Relaxed crystal structures

La2Te (Pnma), relaxed in r2SCAN+rVV10:
{"group": "Pnma", "cell": {"a": 23.681, "b": 4.275, "c": 12.131}, "sites": [["La", "4c", 0.0178, 0.25, 0.1122], ["La", "4c", 0.1088, 0.25, 0.8502], ["La", "4c", 0.158, 0.25, 0.5501], ["La", "4c", 0.2618, 0.25, 0.2719], ["La", "4c", 0.3488, 0.25, 0.5959], ["La", "4c", 0.4652, 0.25, 0.8846], ["Te", "4c", 0.1259, 0.25, 0.2922], ["Te", "4c", 0.24, 0.25, 0.9871], ["Te", "4c", 0.4329, 0.25, 0.1518]]}

La2Te (Pnma), relaxed in PBEsol:
{"group": "Pnma", "cell": {"a": 23.247, "b": 4.197, "c": 11.954}, "sites": [["La", "4c", 0.0171, 0.25, 0.112], ["La", "4c", 0.1088, 0.25, 0.8499], ["La", "4c", 0.1576, 0.25, 0.5466], ["La", "4c", 0.2634, 0.25, 0.2638], ["La", "4c", 0.347, 0.25, 0.5926], ["La", "4c", 0.4646, 0.25, 0.8831], ["Te", "4c", 0.1266, 0.25, 0.2884], ["Te", "4c", 0.2404, 0.25, 0.9787], ["Te", "4c", 0.4327, 0.25, 0.1523]]}

Y2Te (I4/mmm), relaxed in r2SCAN+rVV10:
{"group": "I4/mmm", "cell": {"a": 4.357, "c": 17.266}, "sites": [["Y", "4c", 0, 0.5, 0], ["Y", "4e", 0, 0, 0.1816], ["Te", "4e", 0, 0, 0.3628]]}

Nd4ZnTe3 (Pm-3m), relaxed in r2SCAN+rVV10:
{"group": "Pm-3m", "cell": {"a": 6.274}, "sites": [["Zn", "1a", 0, 0, 0], ["Te", "3c", 0, 0.5, 0.5], ["Nd", "3d", 0.5, 0, 0], ["Nd", "1b", 0.5, 0.5, 0.5]]}

Y2Te (I4/mmm), relaxed in PBEsol:
{"group": "I4/mmm", "cell": {"a": 4.303, "c": 17.038}, "sites": [["Y", "4c", 0, 0.5, 0], ["Y", "4e", 0, 0, 0.1809], ["Te", "4e", 0, 0, 0.3624]]}
